Relaxed structures: R-3m PtCoO2(0001) on Pm-3n Nb3Au(111)

7 cells of PtCoO2(0001) on 1 of Nb3Au(111), with [41-50] along [10-1]; the film is strained by −1.2% and −1.2% in the plane and +0.6% along its normal. The learned potential PET-MAD placed the film on the substrate, for up to three pairs of terminations. DFT then relaxed up to 6 Å on each side of the interface, with the rest of the substrate held and the rest of the film rigid, and the same atoms of each slab alone.

The interface (8 Au, 14 Co, 24 Nb, 28 O and 14 Pt atoms), relaxed in r2SCAN+rVV10:
88
Lattice="7.3587 0 0 -3.6793 6.3728 0 0 0 35.84" pbc="T T F"
Au -0.007 4.253 6.599
Nb 1.726 0.169 7.277
Nb 6.346 1.427 7.28
Nb 2.949 4.786 7.279
Au 3.676 2.122 7.787
Nb 0.849 2.538 8.613
Nb -1.915 4.368 8.614
Nb 1.059 5.843 8.613
Au 0.002 0 9.544
Nb 2.783 0.534 10.044
Nb 5.501 2.143 10.044
Nb 2.748 3.698 10.047
Au -0.002 4.245 10.829
Nb 5.471 0 11.623
Nb 0.944 1.63 11.626
Nb 4.62 4.74 11.627
Au 3.679 2.124 12.332
Nb -0.932 2.634 13.068
Nb 1.859 4.244 13.068
Nb -0.932 5.86 13.07
Au 3.677 6.368 13.868
Nb 4.594 0.551 14.636
Nb 1.865 2.112 14.637
Nb 4.579 3.702 14.638
Au 0.002 4.246 15.203
Nb 1.87 0.002 16.083
Nb 6.414 1.621 16.07
Nb 2.749 4.744 16.08
Au 3.677 2.123 17.058
Nb 0.813 5.839 17.449
Nb 0.968 2.749 17.454
Nb -1.781 4.152 17.454
Pt 7.349 0.006 18.074
Pt 4.783 0.988 19.441
Pt 2.139 1.731 19.441
Pt 4.109 3.651 19.441
Pt -0.589 2.748 19.456
Pt 1.59 4.486 19.452
Pt -1.002 5.506 19.452
O 4.75 0.902 21.58
O 2.088 1.808 21.58
O -0.528 2.717 21.592
O 4.204 3.66 21.579
O 1.591 4.554 21.591
O -1.059 5.47 21.591
O -3.678 6.372 21.596
Co 3.159 0.602 22.558
Co 0.521 1.499 22.556
Co 5.258 2.432 22.558
Co 2.624 3.335 22.558
Co 0.002 4.248 22.556
Co -2.639 5.172 22.555
Co 2.122 6.072 22.556
O 1.582 0.304 23.545
O 6.306 1.216 23.545
O 3.68 2.123 23.539
O 1.052 3.037 23.542
O -1.572 3.944 23.542
O 3.155 4.85 23.544
O 0.525 5.762 23.541
Pt 1.582 0.303 25.547
Pt 6.313 1.213 25.547
Pt 3.684 2.124 25.547
Pt 1.056 3.034 25.547
Pt -1.572 3.944 25.547
Pt 3.159 4.855 25.547
Pt 0.531 5.765 25.547
O 1.589 0.303 27.515
O 6.319 1.213 27.515
O 3.691 2.124 27.515
O 1.063 3.034 27.515
O -1.565 3.944 27.515
O 3.166 4.855 27.515
O 0.538 5.765 27.515
Co 4.742 0.91 28.529
Co 2.114 1.82 28.529
Co -0.514 2.731 28.529
Co 4.217 3.641 28.529
Co 1.589 4.551 28.529
Co -1.039 5.462 28.529
Co -3.667 6.372 28.529
O 3.167 0.606 29.415
O 0.538 1.516 29.415
O 5.269 2.427 29.415
O 2.641 3.337 29.415
O 0.013 4.248 29.415
O -2.615 5.158 29.415
O 2.115 6.069 29.415

The strained slab of R-3m PtCoO2(0001) alone (14 Co, 28 O and 14 Pt atoms), relaxed in r2SCAN+rVV10:
56
Lattice="7.3587 0 0 -3.6793 6.3728 0 0 0 23.04" pbc="T T F"
Pt 4.731 0.908 6.575
Pt 2.103 1.819 6.575
Pt -0.525 2.729 6.575
Pt 4.205 3.639 6.575
Pt 1.577 4.55 6.575
Pt -1.051 5.46 6.575
Pt -3.679 6.37 6.575
O 4.735 0.909 8.643
O 2.107 1.82 8.643
O -0.521 2.73 8.643
O 4.209 3.641 8.643
O 1.581 4.551 8.643
O -1.047 5.461 8.643
O -3.675 6.372 8.643
Co 3.158 0.606 9.62
Co 0.53 1.516 9.62
Co 5.261 2.427 9.62
Co 2.633 3.337 9.62
Co 0.005 4.247 9.62
Co -2.624 5.158 9.62
Co 2.107 6.068 9.62
O 1.581 0.302 10.608
O 6.312 1.213 10.608
O 3.684 2.123 10.608
O 1.056 3.034 10.608
O -1.572 3.944 10.608
O 3.158 4.854 10.608
O 0.53 5.765 10.608
Pt 1.584 0.302 12.616
Pt 6.315 1.212 12.616
Pt 3.687 2.122 12.616
Pt 1.059 3.033 12.616
Pt -1.57 3.943 12.616
Pt 3.161 4.854 12.616
Pt 0.533 5.764 12.616
O 1.591 0.302 14.584
O 6.322 1.212 14.584
O 3.693 2.122 14.584
O 1.065 3.033 14.584
O -1.563 3.943 14.584
O 3.168 4.854 14.584
O 0.54 5.764 14.584
Co 4.745 0.908 15.598
Co 2.116 1.819 15.598
Co -0.512 2.729 15.598
Co 4.219 3.64 15.598
Co 1.591 4.55 15.598
Co -1.037 5.46 15.598
Co -3.665 6.371 15.598
O 3.169 0.605 16.483
O 0.54 1.515 16.483
O 5.271 2.426 16.483
O 2.643 3.336 16.483
O 0.015 4.247 16.483
O -2.613 5.157 16.483
O 2.117 6.067 16.483

The interface (8 Au, 14 Co, 24 Nb, 28 O and 14 Pt atoms), relaxed in r2SCAN+rVV10:
88
Lattice="7.3587 0 0 -3.6793 6.3728 0 0 0 35.84" pbc="T T F"
Nb 1.691 0.19 6.71
Nb 6.349 1.379 6.713
Nb 2.992 4.811 6.709
Au 3.678 2.122 7.118
Nb 0.806 2.604 7.934
Nb -1.835 4.37 7.936
Nb 1.026 5.776 7.934
Au -3.676 6.372 8.96
Nb 2.798 0.535 9.407
Nb 5.494 2.152 9.407
Nb 2.742 3.686 9.409
Au -0.002 4.245 10.214
Nb 5.463 0.003 11.002
Nb 0.951 1.636 11.005
Nb 4.62 4.73 11.007
Au 3.679 2.124 11.708
Nb -0.933 2.676 12.464
Nb 1.824 4.225 12.463
Nb -0.893 5.841 12.465
Au 7.357 0 13.225
Nb 4.592 0.546 14.021
Nb 1.862 2.12 14.02
Nb 4.586 3.701 14.019
Au 0.001 4.245 14.72
Nb -0.927 1.709 15.389
Nb 2.662 4.716 15.39
Nb -1.739 6.317 15.384
Au 3.68 2.122 16.314
Nb 1.059 2.787 17.048
Nb 0.736 5.889 17.047
Nb -1.791 4.061 17.051
Au 0.002 0 17.166
Pt 3.138 0.632 19.017
Pt 5.243 2.404 19.021
Pt 2.654 3.343 19.024
Pt 0.001 4.25 19.108
Pt 0.501 1.528 19.241
Pt -2.608 5.179 19.24
Pt 2.112 6.049 19.239
O 3.146 0.615 21.295
O 5.256 2.416 21.296
O 2.641 3.342 21.295
O 0.002 4.248 21.297
O -2.623 5.154 21.349
O 2.098 6.07 21.349
O 0.53 1.522 21.35
Co 1.586 0.305 22.298
Co 6.304 1.219 22.299
Co 3.681 2.124 22.266
Co 1.062 3.04 22.284
Co -1.574 3.934 22.284
Co 3.154 4.848 22.298
Co 0.518 5.771 22.284
O 0.002 0 23.282
O 4.722 0.911 23.272
O 2.11 1.829 23.272
O -0.516 2.736 23.272
O 4.212 3.633 23.272
O 1.572 4.556 23.271
O -1.049 5.454 23.272
Pt 0.006 0 25.279
Pt 4.736 0.91 25.279
Pt 2.108 1.821 25.279
Pt -0.52 2.731 25.279
Pt 4.21 3.641 25.279
Pt 1.582 4.552 25.279
Pt -1.046 5.462 25.279
O 0.012 0 27.247
O 4.743 0.91 27.247
O 2.115 1.821 27.247
O -0.513 2.731 27.247
O 4.217 3.641 27.247
O 1.589 4.552 27.247
O -1.039 5.462 27.247
Co 3.166 0.607 28.262
Co 0.538 1.517 28.262
Co 5.268 2.428 28.262
Co 2.64 3.338 28.262
Co 0.012 4.248 28.262
Co -2.616 5.159 28.262
Co 2.115 6.069 28.262
O 1.59 0.303 29.147
O 6.321 1.214 29.147
O 3.692 2.124 29.147
O 1.064 3.034 29.147
O -1.564 3.945 29.147
O 3.167 4.855 29.147
O 0.539 5.766 29.147
